Relaxed crystal structures

LaIrSn (P-62m), relaxed in r2SCAN:
{"group": "P-62m", "cell": {"a": 7.517, "c": 4.241}, "sites": [["La", "3g", 0.5832, 0, 0.5], ["Sn", "3f", 0.2457, 0, 0], ["Ir", "2c", "1/3", "2/3", 0], ["Ir", "1b", 0, 0, 0.5]]}

CsPtSn (F-43m), relaxed in r2SCAN:
{"group": "F-43m", "cell": {"a": 12.385}, "sites": [["Cs", "16e", 0.3738, 0.3738, 0.3738], ["Pt", "16e", 0.0881, 0.0881, 0.0881], ["Sn", "16e", 0.8809, 0.8809, 0.8809]]}
